Computed properties of Rb4IrO4 (C2/m)

Rb4IrO4 was built from Cs4RuO4 (C2/m; itself a constructed crystal) by replacing Cs by Rb, then replacing Ru by Ir.

VASP relaxed the cell in r2SCAN, with PBE PAW potentials (O, Rb_sv, Ir), a 520 eV cutoff, Gaussian smearing of 0.02 eV. That geometry also served for G0W0@r2SCAN (VASP). A copy was also relaxed with PBEsol (Quantum ESPRESSO).

Computing times, on virtual CPUs of a shared Intel Xeon server
Method | k-points | One run
r2SCAN (VASP) | 5×5×5 | not given
r2SCAN (GPAW) | 5×5×5 | 11 min on 8 CPUs
PBEsol (Quantum ESPRESSO) | 5×5×5 | not given
TPSS (VASP) | 5×5×5 | not given
mBEEF (VASP) | 5×5×5 | not given
HSEsol (VASP) | 3×3×3 | not given
G0W0@r2SCAN (VASP) | 3×3×2 | not given
evGW0@r2SCAN (VASP) | 2×2×2 | not given
One run is the wall time to compute the 9-atom cell from scratch, at fixed geometry with those k-points, plus any analysis of its bands, orbitals and charges, which differs between methods.

The G0W0@r2SCAN gap is rough, as its basis and k-mesh aren't fully converged. Spin-orbit coupling is left out of the properties listed below, though the crystal holds Ir. The spins were started parallel, and another order may lie lower.

The crystal is monoclinic, C2/m (No. 12), with a = 9.687 Å, b = 6.532 Å, c = 6.378 Å, β = 106.5°. Its sites are O 8j (0.107, 0.208, 0.193); Ir 2a (0, 0, 0); Rb 4i (0.190, 0, 0.591), 4i (0.379, 0, 0.146).

Property | r2SCAN | G0W0@r2SCAN | PBEsol
Band gap (eV) | 0.97 | 2.84 | 0.38
Formation energy (eV/atom) | −1.365 | n/a | −1.219
Spin moment per atom (μB) | 0.33 | n/a | 0.33
Volume per atom (Å³) | 21.50 | n/a | 21.07

In r2SCAN the valence edge is mainly Ir d and O p; the conduction edge is mainly Ir d and O p. The self-consistent evGW0@r2SCAN in the program VASP gives a band gap of 3.23 eV. The hybrid HSEsol in the program VASP disagrees on the spin moment per atom, giving 0.11 μB. TPSS in the program VASP disagrees on the spin moment per atom, giving 0.11 μB. The hybrid HSE06 in the program VASP has no result, as it failed a test of convergence.

At 0 K, the machine-learned potential MACE-MPA-0+D3(BJ) finds no imaginary vibration in a supercell of 72 atoms.